Triclinic Sc2Ta2BC2 from first principles

This crystal was built from Sc2Mo2C3 (C2/m; itself a constructed crystal) by replacing 33.3% of the C by B in an ordered pattern, then replacing Mo by Ta.

How was it computed?
We optimised the atoms and lattice with plane-wave r2SCAN in our DFT code. For comparison we relaxed it with the hybrid HSE06 (our DFT code) and PBEsol (our DFT code).

Computing times, on virtual CPUs of a shared AMD EPYC server
Method | k-points | One run
r2SCAN (our DFT code) | 7×6×7 | 2.8 min on 2 CPUs
PBEsol (our DFT code) | 7×6×7 | 3.2 min on 1 CPU
OFR2 (VASP) | 7×6×7 | not given
r2SCAN+SOC (our DFT code) | 7×6×7 | 2.8 min on 6 CPUs
HSE06 (our DFT code) | 7×6×7 | 2.5 min on 8 CPUs
HSE03 (our DFT code) | 7×6×7 | 2.1 min on 8 CPUs
One run is the wall time to compute the 14-atom cell from scratch, at fixed geometry with those k-points, plus any analysis of its bands, orbitals and charges, which differs between methods.

The formation energy's elemental references include diamond-cubic C. HSE06 tends to make a metal's bands too wide and its moments too large, so a GGA is often nearer to measurement. The density of states is a broadened average over interpolated bands, and can be 20% or more from the value at the Fermi level itself.

Where are the atoms?
The crystal is triclinic (P1). Its primitive cell in extended XYZ format, in Å:
14
Lattice="5.4152 1.6727 0.1996 -1.442 3.3339 5.4036 -1.4514 -3.3241 5.3942" pbc="T T T"
B 5.396 1.662 0.217
B 1.735 0.009 4.059
C -1.436 0.019 5.398
C 0.231 0 9.457
C 0.813 1.664 6.933
C 2.25 1.683 1.542
Sc 2.446 3.305 6.277
Sc 2.48 0.051 6.332
Sc 0.037 -1.658 4.715
Sc 0.046 1.678 4.711
Ta 1.008 0.009 1.969
Ta -0.45 0.01 7.318
Ta 1.539 1.609 9.001
Ta 3.004 1.731 3.654

What does the calculation predict?
Method | Formation energy (eV/atom) | Volume per atom (Å³) | Density of states within 0.4 eV of E_F (states/eV per atom)
r2SCAN | −0.611 | 14.03 | 0.36
HSE06 | −0.591 | 13.96 | 0.26
PBEsol | −0.513 | 13.67 | 0.42

It has no band gap in r2SCAN, and the states at the Fermi level are mainly Ta d and Sc d. It has none in HSE06 or HSE03 either.

What is known of its stability?
At 0 K, the machine-learned potential SevenNet-0 finds no imaginary vibration at the zone centre.